Relaxed structures from a DFT study of the gas-phase ligand exchange AlH(CH3)2 + BH3 → AlH2(CH3) + BH2CH3

They can include metastable forms and fragments. Learned potentials proposed many of the starting structures.

A free molecule (1 B, 1 C and 5 H atoms, singlet), relaxed in ωB97X-D3(BJ):
7
pbc="F F F"
B 0.816 0.052 -0.338
H 1.64 0.78 0.15
H 1.168 -0.69 -1.216
C -0.642 0.013 0.208
H -0.601 -0.752 1.013
H -0.984 0.941 0.691
H -1.397 -0.344 -0.508

The reactants' complex (1 Al, 1 B, 2 C and 10 H atoms, singlet), relaxed in ωB97X-D3(BJ):
14
pbc="F F F"
Al 0.103 0.056 0.146
C 1.991 -0.389 0.088
H 2.282 -1.008 0.954
H 2.617 0.52 0.125
H 2.258 -0.943 -0.826
C -0.841 1.021 1.54
H -0.749 0.51 2.513
H -0.425 2.035 1.675
H -1.915 1.126 1.315
H -0.878 -1.27 -0.483
B -1.097 -0.603 -1.552
H -0.487 0.516 -1.453
H -0.586 -1.206 -2.455
H -2.272 -0.365 -1.586

An intermediate (1 Al, 1 B, 2 C and 10 H atoms, singlet), relaxed in ωB97X-D3(BJ):
14
pbc="F F F"
Al -0.797 0.07 0.478
C 0.077 -0.888 -1.249
H -0.799 -1.268 -1.79
H 0.204 -1.531 -0.341
H 0.982 -1.157 -1.81
C 0.278 0.136 2.091
H 1.35 0.258 1.869
H -0.026 0.985 2.726
H 0.153 -0.776 2.698
H -2.309 -0.382 0.405
B 0.245 0.799 -1.28
H -0.013 1.183 -2.388
H 1.306 1.146 -0.823
H -0.651 1.424 -0.586
